Relaxed point defects in SrSnN2 (R-3m)

Each is one defect in a periodic cell, named by the atoms that it adds and removes. Nearby atoms may have rearranged, and its site needn't be the most stable one. Unless it was free, the lattice is the bulk crystal's, which may come from another functional.

N in place of one Sr atom (N33Sn16Sr15, charge +3), loosely relaxed in r2SCAN+rVV10:
64
Lattice="6.7711 -3.9093 -5.7666 0 7.8186 -5.7666 6.7711 3.9093 5.7666" pbc="T T T"
N 5.017 4.89 -9.719
N 8.465 4.88 -9.74
Sn 6.734 5.826 -8.663
Sn 10.02 5.823 -8.695
Sn 8.599 3.025 -8.533
N 6.763 3.826 -7.55
Sr 3.185 7.791 -5.784
Sr 3.397 1.914 -5.73
Sr 6.747 1.92 -5.727
Sr 10.111 1.853 -5.748
Sr 11.793 4.761 -5.739
Sr 5.064 4.904 -5.725
Sr 8.424 4.895 -5.711
Sr 10.144 7.845 -5.697
N 0.036 6.71 -4.972
N 3.414 -0.005 -4.091
N 8.474 2.912 -4.058
N 11.862 2.932 -4.122
N 1.674 2.97 -4.088
N 10.186 5.871 -4.066
N 8.466 8.734 -4.116
N 6.794 -0.036 -4.046
N 5.074 2.935 -4.05
N 3.359 5.906 -4.025
N 6.755 5.874 -4.023
N 10.22 -0.046 -3.935
N 5.056 8.865 -3.89
Sn 6.937 9.69 -2.981
Sn 3.414 -1.91 -2.881
Sn 5.076 0.962 -2.879
Sn 8.455 0.967 -2.855
Sn 3.384 3.899 -2.893
Sn 6.761 3.883 -2.875
Sn 10.144 3.915 -2.896
Sn 8.45 6.818 -2.874
Sn 0.039 3.751 -2.8
Sn 5.098 6.841 -2.847
Sn 11.689 6.947 -2.782
N 11.923 4.902 -1.86
N 1.634 4.917 -1.798
N 5.058 -0.966 -1.672
N 8.504 -0.979 -1.659
N 3.352 1.949 -1.717
N 6.773 1.949 -1.702
N 10.206 1.952 -1.725
N 5.059 4.882 -1.696
N 8.483 4.878 -1.722
N 6.772 7.845 -1.684
N 3.398 7.83 -1.604
N 10.108 7.806 -1.641
N 6.238 10.939 -0.179
Sr 6.715 -0.01 -0.019
Sr 1.61 2.774 0.009
Sr 11.914 2.767 0.036
Sr 5.059 2.888 -0.015
Sr 8.491 2.923 -0.028
Sr 6.798 5.829 -0.038
Sr 8.48 8.811 -0.044
N 6.72 3.866 1.763
Sn 5.103 5.02 2.805
Sn 8.455 4.826 2.897
N 8.502 2.876 3.944
N 6.775 5.839 4.013
N 5.549 3.222 4.617

N in place of one Sr atom (N33Sn16Sr15, charge -1, atomic moments summing to 1.4 μB), loosely relaxed in r2SCAN+rVV10:
64
Lattice="6.7711 -3.9093 -5.7666 0 7.8186 -5.7666 6.7711 3.9093 5.7666" pbc="T T T"
N 6.766 1.906 -9.656
N 5.041 4.899 -9.657
N 8.435 4.861 -9.744
Sn 10.053 5.799 -8.696
Sn 5.1 2.939 -8.622
Sn 8.421 2.926 -8.625
Sn 6.75 5.821 -8.624
Sn 3.422 5.877 -8.619
N 6.77 3.905 -7.387
N 12.632 7.272 -6.332
Sr 3.402 1.96 -5.752
Sr 6.757 7.805 -5.777
Sr 6.758 1.903 -5.74
Sr 5.029 4.891 -5.74
Sr 8.465 4.884 -5.723
Sr 11.892 4.949 -5.695
Sr 10.246 7.823 -5.695
N 3.452 -0.004 -4.097
N 1.728 2.982 -4.095
N 11.836 2.961 -4.123
N 8.488 8.757 -4.126
N 6.797 -0.038 -4.028
N 10.181 -0.046 -4.021
N 5.097 2.936 -4.035
N 8.474 2.918 -4.04
N 3.372 5.894 -4.027
N 6.768 5.871 -4.041
N 10.165 5.865 -4.033
N 5.057 8.828 -4.019
Sn 5.083 0.96 -2.881
Sn 8.484 0.957 -2.865
Sn 0.034 3.925 -2.855
Sn 3.376 3.912 -2.879
Sn 6.773 3.905 -2.875
Sn 10.172 3.919 -2.861
Sn 8.483 6.843 -2.862
Sn 5.079 6.859 -2.864
N 8.509 -0.975 -1.663
N 3.381 1.944 -1.712
N 10.201 1.929 -1.723
N 6.791 1.951 -1.695
N 11.827 4.83 -1.654
N 5.089 4.898 -1.695
N 8.464 4.882 -1.706
N 3.411 7.844 -1.665
N 10.097 7.823 -1.654
N 6.773 7.867 -1.723
N 5.068 -0.939 -1.638
N 1.726 4.851 -1.637
Sr 3.213 -0.005 -0.014
Sr 11.964 2.715 0.01
Sr 1.608 2.772 -0.015
Sr 5.07 2.922 -0.027
Sr 8.527 2.936 -0.027
Sr 3.373 5.851 -0.009
Sr 6.811 5.91 -0.029
Sr 8.327 9.008 0.009
N 6.781 3.908 1.63
Sn 6.896 1.925 2.777
Sn 5.12 5.002 2.779
Sn 8.465 4.881 2.855
N 8.51 2.921 3.911
N 6.788 5.903 3.916
N 5.327 3.077 4.051

N in place of one Sr atom (N33Sn16Sr15, charge -3), loosely relaxed in r2SCAN+rVV10:
64
Lattice="6.7711 -3.9093 -5.7666 0 7.8186 -5.7666 6.7711 3.9093 5.7666" pbc="T T T"
N 8.472 4.874 -9.689
N 6.756 1.894 -9.577
N 5.042 4.915 -9.637
Sn 6.8 0.003 -8.605
Sn 5.098 2.945 -8.632
Sn 8.435 2.928 -8.597
Sn 6.764 5.831 -8.605
Sn 10.134 5.83 -8.606
N 6.761 3.917 -7.361
N 12.676 7.069 -6.271
Sr 5.202 -1.202 -5.751
Sr 6.758 1.906 -5.754
Sr 3.373 1.996 -5.759
Sr 4.996 4.902 -5.757
Sr 11.84 4.946 -5.755
Sr 10.387 7.781 -5.788
Sr 8.472 4.903 -5.734
N 3.47 0.017 -4.126
N 10.152 -0.029 -4.066
N 5.095 2.943 -4.05
N 1.719 3.004 -4.098
N 11.845 2.954 -4.083
N 6.762 5.857 -4.06
N 5.047 8.768 -4.105
N 8.505 8.756 -4.124
N 6.788 -0.025 -4.044
N 8.47 2.926 -4.05
N 3.346 5.871 -4.048
N 10.158 5.869 -4.018
Sn 3.418 -1.941 -2.866
Sn 5.079 0.966 -2.885
Sn 8.48 0.956 -2.87
Sn 3.361 3.916 -2.879
Sn 6.772 3.909 -2.88
Sn 10.177 3.915 -2.852
Sn 5.066 6.848 -2.888
Sn 8.482 6.863 -2.871
N 8.429 -0.953 -1.656
N 10.18 1.947 -1.714
N 3.388 1.952 -1.718
N 6.782 1.964 -1.706
N 5.091 4.891 -1.707
N 8.453 4.886 -1.707
N 3.365 7.729 -1.666
N 10.079 7.84 -1.652
N 6.76 7.852 -1.745
N 5.066 -0.921 -1.637
N 1.732 4.824 -1.606
N 11.805 4.827 -1.618
Sr 3.225 0.008 0.004
Sr 6.778 0.003 -0.001
Sr 1.621 2.75 0.026
Sr 5.07 2.924 -0.003
Sr 8.54 2.92 -0.021
Sr 3.389 5.84 0.02
Sr 6.807 5.934 -0.025
Sr 8.177 9.153 -0.006
N 6.822 3.939 1.564
Sn 6.865 1.953 2.785
Sn 8.47 4.889 2.846
Sn 5.139 4.955 2.823
N 8.551 2.948 3.879
N 6.818 5.915 3.932
N 5.399 3.053 3.996

N in place of one Sr atom (N33Sn16Sr15, charge +2, atomic moments summing to 0.7 μB), loosely relaxed in r2SCAN+rVV10:
64
Lattice="6.7711 -3.9093 -5.7666 0 7.8186 -5.7666 6.7711 3.9093 5.7666" pbc="T T T"
N 5.002 4.908 -9.69
N 8.462 4.888 -9.741
Sn 6.735 5.83 -8.658
Sn 10.03 5.813 -8.686
Sn 8.561 3.019 -8.575
N 6.757 3.828 -7.549
Sr 11.802 4.809 -5.766
Sr 3.173 7.792 -5.786
Sr 6.723 7.813 -5.764
Sr 5.161 -1.159 -5.722
Sr 3.398 1.917 -5.748
Sr 6.751 1.92 -5.739
Sr 5.055 4.905 -5.74
Sr 8.428 4.89 -5.714
Sr 10.193 7.828 -5.703
N 3.428 0.007 -4.092
N 5.082 2.936 -4.055
N 8.482 2.906 -4.059
N 11.87 2.913 -4.094
N 1.683 2.967 -4.094
N 10.17 5.868 -4.051
N 8.462 8.739 -4.101
N 6.804 -0.031 -4.044
N 3.36 5.905 -4.038
N 6.751 5.863 -4.031
N 10.231 -0.054 -3.921
N 5.053 8.856 -3.907
Sn 3.408 -1.912 -2.876
Sn 5.081 0.967 -2.875
Sn 3.383 3.902 -2.902
Sn 6.766 3.888 -2.875
Sn 10.162 3.904 -2.892
Sn 5.089 6.841 -2.853
Sn 8.448 6.824 -2.873
Sn 6.909 9.712 -2.941
Sn 8.471 0.965 -2.845
Sn 11.705 6.941 -2.806
N 11.926 4.905 -1.851
N 1.628 4.921 -1.818
N 5.065 -0.95 -1.663
N 8.497 -0.981 -1.651
N 3.36 1.958 -1.714
N 6.779 1.953 -1.702
N 10.208 1.959 -1.705
N 5.051 4.881 -1.697
N 8.479 4.872 -1.721
N 6.77 7.826 -1.697
N 3.371 7.812 -1.632
N 10.109 7.801 -1.642
N 6.286 11.146 -0.199
Sr 1.617 2.778 0.014
Sr 5.068 2.89 -0.001
Sr 8.498 2.92 -0.008
Sr 3.355 5.772 0.029
Sr 6.792 5.831 -0.024
Sr 8.44 8.843 -0.034
N 6.659 10.462 0.783
N 6.738 3.867 1.758
Sn 8.467 4.832 2.896
Sn 5.136 4.951 2.889
Sn 6.799 7.669 2.947
N 8.521 2.878 3.934
N 6.8 5.867 4.009
N 5.511 3.144 4.55

N in place of one Sr atom (N33Sn16Sr15, charge -2, atomic moments summing to 0.7 μB), loosely relaxed in r2SCAN+rVV10:
64
Lattice="6.7711 -3.9093 -5.7666 0 7.8186 -5.7666 6.7711 3.9093 5.7666" pbc="T T T"
N 6.784 1.909 -9.66
N 8.446 4.876 -9.723
N 5.022 4.894 -9.581
Sn 10.094 5.829 -8.672
Sn 5.103 2.93 -8.627
Sn 8.434 2.932 -8.62
Sn 6.76 5.821 -8.602
Sn 3.407 5.882 -8.593
N 6.782 3.89 -7.373
N 12.407 7.428 -6.302
Sr 3.424 1.913 -5.755
Sr 11.929 5.063 -5.776
Sr 6.748 7.816 -5.757
Sr 6.759 1.867 -5.746
Sr 5.039 4.876 -5.745
Sr 8.481 4.874 -5.723
Sr 1.583 5.064 -5.746
Sr 10.176 7.827 -5.669
N 3.463 -0.029 -4.083
N 10.141 -0.044 -4.084
N 8.469 2.914 -4.053
N 1.756 2.976 -4.117
N 11.842 2.975 -4.128
N 8.465 8.778 -4.082
N 6.78 -0.056 -4.026
N 5.106 2.924 -4.042
N 3.382 5.887 -4.038
N 6.774 5.865 -4.045
N 10.166 5.859 -4.024
N 5.057 8.814 -4.048
Sn 5.085 0.943 -2.877
Sn 8.487 0.955 -2.878
Sn 0.034 3.926 -2.869
Sn 3.385 3.906 -2.885
Sn 6.779 3.896 -2.878
Sn 10.19 3.913 -2.871
Sn 5.077 6.856 -2.873
Sn 8.481 6.842 -2.847
N 8.485 -0.973 -1.658
N 3.39 1.944 -1.716
N 6.797 1.945 -1.7
N 10.191 1.934 -1.741
N 11.842 4.811 -1.658
N 5.097 4.892 -1.703
N 8.461 4.877 -1.707
N 3.41 7.83 -1.674
N 6.775 7.852 -1.723
N 5.062 -0.932 -1.605
N 1.741 4.851 -1.646
N 10.087 7.805 -1.621
Sr 3.209 0.006 0.007
Sr 12.016 2.538 -0.005
Sr 1.626 2.781 -0.013
Sr 5.079 2.924 -0.023
Sr 8.542 2.934 -0.028
Sr 3.394 5.871 -0.013
Sr 6.805 5.923 -0.019
N 6.817 3.91 1.588
Sn 6.863 1.959 2.811
Sn 8.47 4.881 2.85
Sn 5.129 4.975 2.778
N 8.498 2.934 3.949
N 6.826 5.925 3.881
N 5.278 3.161 3.983

N in place of one Sn atom (N33Sn15Sr16, charge +1), loosely relaxed in r2SCAN+rVV10:
64
Lattice="6.7711 -3.9093 -5.7666 0 7.8186 -5.7666 6.7711 3.9093 5.7666" pbc="T T T"
N 6.772 1.957 -9.82
N 5.087 4.878 -9.835
N 8.459 4.878 -9.834
Sn 5.082 2.97 -8.657
Sn 8.461 2.97 -8.657
Sn 6.772 5.821 -8.632
N 6.77 3.911 -7.465
Sr 6.773 1.864 -5.963
Sr 3.498 2.089 -5.676
Sr 10.045 2.087 -5.677
Sr 3.395 7.8 -5.738
Sr 10.148 7.802 -5.736
Sr 5.174 4.91 -5.632
Sr 8.37 4.913 -5.634
N 6.772 6.114 -4.163
N 3.391 0.006 -4.115
N 10.153 0.007 -4.115
N 3.39 5.838 -4.065
N 10.154 5.837 -4.065
N 5.056 8.858 -4.087
N 8.486 8.859 -4.088
N 6.774 -0.066 -4.049
N 1.731 2.949 -4.044
N 11.813 2.949 -4.044
N 5.588 2.835 -3.939
N 7.946 2.847 -3.939
N 6.771 2.704 -3.305
Sn 4.978 0.783 -2.877
Sn 8.565 0.78 -2.874
Sn 5.121 6.793 -2.877
Sn 8.422 6.792 -2.876
Sn 3.42 9.726 -2.884
Sn 10.122 9.727 -2.885
Sn 3.319 4.044 -2.723
Sn 10.226 4.046 -2.722
N 6.771 2.051 -2.079
N 3.422 1.949 -1.765
N 10.117 1.952 -1.766
N 5.089 -1.002 -1.676
N 8.452 -1.001 -1.673
N 1.66 4.878 -1.689
N 11.884 4.879 -1.687
N 6.77 7.85 -1.702
N 3.341 7.857 -1.712
N 10.2 7.858 -1.714
N 4.838 5.027 -1.561
N 8.706 5.028 -1.561
Sr 6.771 5.821 -0.162
Sr 5.08 3.023 -0.105
Sr 8.462 3.025 -0.104
Sr 6.77 0.145 0.018
Sr 1.696 2.876 -0.006
Sr 11.85 2.876 -0.005
Sr 5.071 8.788 -0.03
Sr 8.472 8.787 -0.03
Sr 6.772 11.7 -0.031
N 6.771 3.927 1.666
Sn 5.097 4.89 2.846
Sn 8.446 4.889 2.846
Sn 6.772 7.807 2.84
Sn 6.771 1.965 2.85
N 5.066 2.956 4.035
N 8.473 2.955 4.035
N 6.771 5.863 4.028

N in place of one Sn atom (N33Sn15Sr16, charge -1), loosely relaxed in r2SCAN+rVV10:
64
Lattice="6.7711 -3.9093 -5.7666 0 7.8186 -5.7666 6.7711 3.9093 5.7666" pbc="T T T"
N 6.773 1.948 -9.836
N 5.078 4.851 -9.841
N 8.467 4.852 -9.841
Sn 6.772 5.81 -8.652
Sn 5.074 2.947 -8.645
Sn 8.468 2.947 -8.645
N 6.77 3.887 -7.461
Sr 6.771 1.815 -5.895
Sr 1.712 4.874 -5.782
Sr 3.413 7.803 -5.762
Sr 10.13 7.804 -5.762
Sr 3.524 2.093 -5.634
Sr 10.017 2.093 -5.632
Sr 5.188 4.893 -5.605
Sr 8.356 4.895 -5.607
N 6.773 6.156 -4.178
N 6.772 -0.141 -4.105
N 3.377 -0.016 -4.105
N 10.167 -0.016 -4.103
N 1.708 2.937 -4.057
N 11.838 2.935 -4.059
N 3.395 5.863 -4.071
N 10.15 5.865 -4.072
N 5.057 8.863 -4.082
N 8.487 8.863 -4.084
N 5.528 2.786 -3.936
N 8.01 2.787 -3.936
N 6.772 2.908 -3.207
Sn 5.036 0.817 -2.923
Sn 8.506 0.818 -2.923
Sn 5.12 6.812 -2.874
Sn 8.423 6.812 -2.874
Sn 3.407 9.74 -2.886
Sn 10.136 9.74 -2.887
Sn 3.397 4.016 -2.758
Sn 10.146 4.017 -2.758
N 6.771 2.053 -2.016
N 5.091 -1.007 -1.691
N 8.449 -1.006 -1.691
N 3.403 1.931 -1.746
N 10.138 1.932 -1.747
N 1.68 4.867 -1.717
N 11.862 4.867 -1.717
N 3.342 7.868 -1.705
N 6.771 7.867 -1.693
N 10.199 7.869 -1.706
N 4.83 5.071 -1.537
N 8.713 5.072 -1.537
Sr 6.771 5.828 -0.162
Sr 5.084 3.041 -0.135
Sr 8.458 3.041 -0.134
Sr 6.77 0.179 -0.045
Sr 1.717 2.874 -0.025
Sr 11.827 2.872 -0.025
Sr 5.06 8.784 -0.016
Sr 6.772 11.699 -0.02
N 6.772 3.918 1.671
Sn 6.772 1.969 2.847
Sn 5.087 4.887 2.848
Sn 8.456 4.886 2.848
Sn 6.771 7.801 2.84
N 5.072 2.949 4.048
N 8.469 2.948 4.048
N 6.771 5.852 4.036

N in place of one Sn atom (N33Sn15Sr16, charge -3), loosely relaxed in r2SCAN+rVV10:
64
Lattice="6.7711 -3.9093 -5.7666 0 7.8186 -5.7666 6.7711 3.9093 5.7666" pbc="T T T"
N 6.773 1.968 -9.834
N 5.105 4.894 -9.839
N 8.466 4.873 -9.828
Sn 8.46 2.927 -8.611
Sn 5.073 2.968 -8.646
Sn 6.759 5.84 -8.646
N 6.768 3.908 -7.445
Sr 11.833 4.848 -5.751
Sr 3.406 7.806 -5.762
Sr 6.623 1.958 -5.687
Sr 10.154 7.825 -5.744
Sr 10.009 2.074 -5.621
Sr 5.142 4.88 -5.6
Sr 8.379 4.876 -5.546
N 6.766 6.16 -4.204
N 6.779 -0.088 -4.1
N 10.202 -0.052 -4.102
N 3.366 -0.03 -4.083
N 4.839 2.84 -4.132
N 3.364 5.876 -4.073
N 10.205 5.981 -4.104
N 5.063 8.838 -4.086
N 8.478 8.87 -4.087
N 1.663 2.938 -4.037
N 8.164 2.714 -3.839
Sn 5.008 0.989 -2.976
N 7.168 2.987 -2.963
Sn 8.596 0.744 -2.874
Sn 3.437 3.93 -2.871
Sn 10.155 3.996 -2.892
Sn 5.106 6.781 -2.883
Sn 8.421 6.826 -2.913
Sn 3.428 9.701 -2.882
N 6.966 2.011 -1.956
N 8.479 -1.054 -1.669
N 5.081 -0.979 -1.713
N 3.369 1.923 -1.679
N 10.21 1.874 -1.698
N 1.627 4.907 -1.679
N 11.854 4.881 -1.739
N 8.63 5.026 -1.689
N 6.768 7.849 -1.701
N 3.351 7.854 -1.686
N 10.184 7.894 -1.709
N 4.809 5.036 -1.557
Sr 5.106 3.02 -0.165
Sr 8.498 3.032 -0.163
Sr 6.743 5.788 -0.199
Sr 6.759 0.163 -0.103
Sr 1.708 2.931 -0.047
Sr 11.844 2.92 -0.037
Sr 10.1 5.922 -0.031
Sr 8.467 8.773 0.004
Sr 6.778 11.706 -0.002
N 6.789 3.89 1.669
N 5.229 6.785 1.662
Sn 6.777 1.954 2.846
Sn 10.148 1.955 2.885
Sn 5.129 4.885 2.857
Sn 8.453 4.891 2.856
Sn 6.788 7.814 2.86
N 5.095 2.918 4.052
N 8.462 2.94 4.062
N 6.781 5.833 4.076

N in place of one Sn atom (N33Sn15Sr16, charge -5), loosely relaxed in r2SCAN+rVV10:
64
Lattice="6.7711 -3.9093 -5.7666 0 7.8186 -5.7666 6.7711 3.9093 5.7666" pbc="T T T"
N 5.091 4.883 -9.863
N 6.783 1.949 -9.844
N 8.469 4.873 -9.843
Sn 5.067 2.969 -8.654
Sn 6.736 5.849 -8.638
Sn 3.384 5.865 -8.626
N 6.772 3.905 -7.51
Sr 6.691 1.903 -5.812
Sr 0.017 7.801 -5.767
Sr 8.475 -0.955 -5.718
Sr 1.765 4.847 -5.74
Sr 8.445 4.934 -5.72
Sr 11.829 4.852 -5.72
Sr 3.446 7.763 -5.75
Sr 10.129 1.971 -5.615
Sr 5.359 4.716 -5.305
N 8.384 2.898 -4.273
N 7.259 3.539 -4.172
N 6.719 -0.05 -4.083
N 10.242 -0.065 -4.064
N 11.979 2.873 -4.081
N 3.383 5.864 -4.053
N 10.181 5.96 -4.091
N 3.346 -0.048 -4.037
N 4.707 2.743 -4.046
N 1.63 2.912 -4.035
N 6.765 6.258 -4.04
N 5.057 8.849 -4.034
N 8.482 8.85 -4.038
Sn 1.702 0.969 -2.889
Sn 5.086 1.041 -2.879
Sn 10.125 3.971 -2.869
Sn 1.706 6.833 -2.864
Sn 8.424 6.813 -2.875
Sn 6.779 9.763 -2.888
Sn 8.383 0.971 -2.844
Sn 3.401 3.901 -2.823
Sn 5.093 6.819 -2.822
N 11.838 4.868 -1.757
N 5.068 -1.052 -1.692
N 8.464 -0.989 -1.737
N 10.2 1.924 -1.662
N 1.649 4.872 -1.706
N 8.601 4.962 -1.669
N 3.361 7.859 -1.701
N 10.207 7.858 -1.698
N 6.756 1.796 -1.643
N 3.324 1.914 -1.602
N 4.852 5.006 -1.592
N 6.771 7.884 -1.604
Sr 5.128 2.972 -0.157
Sr 8.402 2.96 -0.168
Sr 6.758 5.77 -0.187
Sr 6.724 -0.009 -0.031
Sr 10.118 0.018 -0.001
Sr 11.806 2.946 0.012
Sr 10.124 5.892 -0.037
N 6.785 3.893 1.722
Sn 3.407 1.957 2.875
Sn 5.099 4.871 2.885
Sn 6.778 7.78 2.862
N 5.084 2.928 4.106
N 8.463 2.924 4.109
N 6.769 5.848 4.111

N in place of one Sn atom (N33Sn15Sr16, charge +2, atomic moments summing to 0.7 μB), loosely relaxed in r2SCAN+rVV10:
64
Lattice="6.7711 -3.9093 -5.7666 0 7.8186 -5.7666 6.7711 3.9093 5.7666" pbc="T T T"
N 6.763 1.947 -9.805
N 5.075 4.87 -9.824
N 8.451 4.875 -9.83
Sn 8.459 2.969 -8.651
Sn 5.077 2.963 -8.65
Sn 6.768 5.812 -8.635
N 6.757 3.902 -7.46
Sr 6.769 1.849 -5.952
Sr 10.156 7.793 -5.754
Sr 10.043 2.071 -5.687
Sr 8.366 4.909 -5.657
Sr 3.388 7.799 -5.728
Sr 3.516 2.085 -5.602
Sr 5.176 4.914 -5.632
N 6.779 6.125 -4.153
N 3.391 0.002 -4.115
N 10.154 0.008 -4.112
N 11.834 2.944 -4.065
N 3.394 5.832 -4.061
N 10.147 5.824 -4.065
N 5.06 8.852 -4.086
N 8.491 8.866 -4.107
N 6.769 -0.06 -4.039
N 1.734 2.946 -4.048
N 5.605 2.846 -3.932
N 7.935 2.875 -3.928
N 6.772 2.716 -3.298
Sn 4.977 0.778 -2.865
Sn 8.563 0.776 -2.878
Sn 5.117 6.8 -2.867
Sn 8.415 6.87 -2.93
Sn 3.416 9.716 -2.888
Sn 10.124 9.723 -2.881
Sn 10.277 3.998 -2.791
Sn 3.328 4.048 -2.718
N 6.775 2.068 -2.075
N 3.421 1.95 -1.77
N 10.114 1.97 -1.782
N 5.077 -1.013 -1.671
N 8.449 -0.999 -1.673
N 1.659 4.875 -1.687
N 11.845 4.878 -1.675
N 10.175 7.817 -1.707
N 3.337 7.854 -1.706
N 6.78 7.855 -1.713
N 4.871 5.026 -1.563
N 8.727 5.056 -1.621
Sr 5.074 3.024 -0.1
Sr 8.469 3.006 -0.072
Sr 6.753 5.86 -0.102
Sr 6.758 0.143 -0.014
Sr 1.697 2.873 -0.003
Sr 11.85 2.869 -0.001
Sr 5.069 8.798 -0.048
Sr 8.472 8.798 -0.021
Sr 6.77 11.697 -0.021
N 6.777 3.927 1.657
Sn 6.764 1.968 2.847
Sn 5.102 4.88 2.845
Sn 6.786 7.804 2.841
Sn 8.445 4.888 2.855
N 5.067 2.96 4.027
N 8.471 2.953 4.027
N 6.767 5.863 4.028

N in place of one Sn atom (N33Sn15Sr16, charge -2, atomic moments summing to 0.7 μB), loosely relaxed in r2SCAN+rVV10:
64
Lattice="6.7711 -3.9093 -5.7666 0 7.8186 -5.7666 6.7711 3.9093 5.7666" pbc="T T T"
N 6.762 1.962 -9.834
N 5.094 4.871 -9.837
N 8.462 4.872 -9.83
Sn 8.458 2.926 -8.624
Sn 5.078 2.951 -8.634
Sn 6.756 5.838 -8.648
N 6.765 3.908 -7.451
Sr 3.406 7.806 -5.77
Sr 6.657 1.967 -5.678
Sr 10.008 2.046 -5.686
Sr 10.158 7.799 -5.734
Sr 5.14 4.882 -5.602
Sr 8.367 4.901 -5.609
N 6.766 6.154 -4.213
N 6.784 -0.078 -4.095
N 3.364 -0.026 -4.087
N 10.198 -0.05 -4.103
N 4.876 2.837 -4.127
N 11.836 2.925 -4.056
N 3.362 5.872 -4.078
N 10.18 5.862 -4.091
N 5.065 8.84 -4.09
N 8.481 8.854 -4.091
N 1.625 2.937 -4.05
N 8.259 2.757 -3.814
Sn 4.999 0.985 -2.993
Sn 8.592 0.748 -2.889
N 7.25 3.048 -2.927
Sn 0.008 3.914 -2.896
Sn 3.439 3.93 -2.873
Sn 5.108 6.78 -2.893
Sn 8.413 6.796 -2.914
Sn 3.425 9.702 -2.892
Sn 10.143 9.767 -2.887
Sn 10.191 3.979 -2.796
N 6.999 2.043 -1.981
N 5.087 -0.962 -1.727
N 8.48 -1.041 -1.678
N 3.375 1.931 -1.694
N 10.21 1.899 -1.688
N 1.627 4.897 -1.692
N 11.872 4.888 -1.696
N 8.637 5.001 -1.664
N 6.772 7.838 -1.708
N 3.347 7.851 -1.694
N 10.183 7.878 -1.729
N 4.823 5.031 -1.572
Sr 5.106 3.02 -0.169
Sr 6.737 5.796 -0.191
Sr 6.758 0.167 -0.097
Sr 8.5 3.023 -0.112
Sr 1.703 2.92 -0.048
Sr 11.854 2.914 -0.007
Sr 10.094 5.947 -0.008
Sr 5.074 8.763 -0.015
Sr 8.466 8.781 -0.009
Sr 6.779 11.708 -0.008
N 6.771 3.909 1.667
Sn 6.773 1.952 2.842
Sn 5.107 4.881 2.865
Sn 8.441 4.891 2.852
N 5.088 2.922 4.05
N 8.458 2.94 4.051
N 6.772 5.84 4.057

N in place of one Sn atom (N33Sn15Sr16, charge -4, atomic moments summing to 0.7 μB), loosely relaxed in r2SCAN+rVV10:
64
Lattice="6.7711 -3.9093 -5.7666 0 7.8186 -5.7666 6.7711 3.9093 5.7666" pbc="T T T"
N 5.091 4.875 -9.857
N 6.784 1.954 -9.837
N 8.464 4.868 -9.836
Sn 8.468 2.926 -8.636
Sn 5.072 2.968 -8.637
Sn 6.735 5.842 -8.629
Sn 3.375 5.867 -8.628
N 6.779 3.897 -7.491
Sr 6.71 1.855 -5.792
Sr 3.439 7.758 -5.753
Sr 8.47 -0.986 -5.734
Sr 10.118 1.977 -5.71
Sr 1.77 4.854 -5.747
Sr 11.855 4.874 -5.737
Sr 8.49 4.963 -5.726
Sr 5.359 4.715 -5.34
N 7.362 3.499 -4.264
N 6.732 -0.057 -4.077
N 10.18 -0.024 -4.052
N 8.5 2.87 -4.088
N 11.887 2.917 -4.057
N 10.188 5.931 -4.081
N 3.337 -0.047 -4.046
N 4.753 2.762 -4.039
N 1.617 2.916 -4.04
N 3.391 5.858 -4.048
N 6.766 6.219 -4.04
N 5.047 8.858 -4.04
N 8.476 8.852 -4.045
Sn 5.082 1.034 -2.875
Sn 8.418 6.814 -2.871
Sn 8.387 0.925 -2.828
Sn 3.413 3.897 -2.832
Sn 10.154 3.991 -2.842
Sn 5.1 6.809 -2.83
N 5.063 -1.049 -1.7
N 8.463 -1.001 -1.718
N 6.762 1.781 -1.66
N 10.147 1.949 -1.711
N 1.656 4.868 -1.704
N 11.852 4.876 -1.728
N 8.606 4.972 -1.671
N 3.363 7.854 -1.695
N 10.205 7.858 -1.702
N 3.323 1.911 -1.613
N 4.873 4.995 -1.592
N 6.772 7.886 -1.616
Sr 5.122 2.965 -0.163
Sr 8.377 2.975 -0.175
Sr 6.759 5.786 -0.178
Sr 6.716 -0.001 -0.008
Sr 10.12 0.034 0.016
Sr 11.794 2.928 0.021
Sr 10.128 5.892 -0.012
Sr 6.782 11.713 -0.009
N 6.758 3.909 1.713
Sn 3.4 1.953 2.876
Sn 6.77 1.953 2.87
Sn 5.071 4.883 2.868
Sn 8.46 4.88 2.87
Sn 6.773 7.789 2.866
N 5.063 2.947 4.094
N 8.45 2.932 4.095
N 6.742 5.857 4.096

Sr in place of one N atom (N31Sn16Sr17, charge +1), loosely relaxed in r2SCAN+rVV10:
64
Lattice="6.7711 -3.9093 -5.7666 0 7.8186 -5.7666 6.7711 3.9093 5.7666" pbc="T T T"
Sr 6.848 3.924 -11.422
N 6.694 1.868 -9.868
Sn 8.412 2.981 -8.475
Sr 5.7 4.519 -7.388
Sr 8.483 4.926 -5.865
Sr 3.394 7.802 -5.757
Sr 5.137 -1.061 -5.691
Sr 6.776 1.891 -5.736
Sr 4.797 5.011 -4.992
N 10.005 5.683 -4.209
N 3.436 -0.06 -4.061
N 6.887 0.094 -4.134
N 10.272 0.075 -4.095
N 1.712 2.906 -4.056
N 5.096 2.859 -4.057
N 8.472 2.935 -4.093
N 11.874 2.925 -4.061
N 6.791 5.857 -4.084
N 5.18 8.8 -4.068
N 8.453 8.764 -4.074
N 11.722 8.515 -4.026
N 3.155 5.977 -3.871
Sn 11.596 6.466 -3.247
Sn 7.298 -1.694 -3.098
Sn 5.088 0.917 -2.857
Sn 8.591 1.07 -2.909
Sn 10.126 3.822 -2.903
Sn 6.805 3.864 -2.86
Sn 8.408 6.821 -2.889
Sn 10.093 9.733 -2.897
Sn 3.273 3.841 -2.751
Sn 5.083 6.961 -2.771
N 8.695 -0.811 -1.767
N 5.068 4.882 -1.767
N 3.418 1.908 -1.719
N 6.806 1.936 -1.72
N 10.213 2.005 -1.692
N 1.66 4.796 -1.657
N 8.457 4.852 -1.728
N 11.837 4.888 -1.744
N 10.109 7.724 -1.713
N 6.809 7.787 -1.698
N 3.497 7.922 -1.669
N 4.953 -1.018 -1.611
Sr 6.782 -0.036 -0.074
Sr 10.179 0.014 -0.063
Sr 1.79 2.954 -0.075
Sr 5.131 8.773 -0.099
Sr 5.12 2.919 -0.005
Sr 8.494 2.908 0.01
Sr 6.787 5.836 0.012
Sr 10.167 5.82 -0.008
Sr 3.399 5.904 -0.021
Sr 8.446 8.783 0.006
N 1.984 1.151 1.562
N 6.832 3.908 1.683
Sn 3.576 2.02 2.836
Sn 6.827 1.973 2.863
Sn 5.153 4.9 2.872
Sn 8.477 4.85 2.889
Sn 6.776 7.779 2.881
N 5.185 2.969 4.048
N 8.458 2.907 4.052
N 6.798 5.843 4.071
